Relaxed crystal structures

CdGe2As2 (R-3m), relaxed in r2SCAN+rVV10:
{"group": "R-3m", "cell": {"a": 3.806, "c": 24.802}, "sites": [["Cd", "3a", 0, 0, 0], ["Ge", "6c", 0, 0, 0.2053], ["As", "6c", 0, 0, 0.4086]]}

HgSn2As2 (R-3m), relaxed in r2SCAN+rVV10:
{"group": "R-3m", "cell": {"a": 4.015, "c": 26.497}, "sites": [["Hg", "3a", 0, 0, 0], ["Sn", "6c", 0, 0, 0.2102], ["As", "6c", 0, 0, 0.4029]]}

HgSn2As2 (C2/m), relaxed in r2SCAN+rVV10:
{"group": "C2/m", "cell": {"a": 7.061, "b": 4.039, "c": 9.66, "beta": 111.94}, "sites": [["Hg", "2a", 0, 0, 0], ["Sn", "4i", 0.2071, 0, 0.6294], ["As", "4i", 0.3726, 0, 0.216]]}

ZnSn2As2 (R-3m), relaxed in r2SCAN+rVV10:
{"group": "R-3m", "cell": {"a": 3.958, "c": 24.921}, "sites": [["Zn", "3a", 0, 0, 0], ["Sn", "6c", 0, 0, 0.2124], ["As", "6c", 0, 0, 0.3932]]}
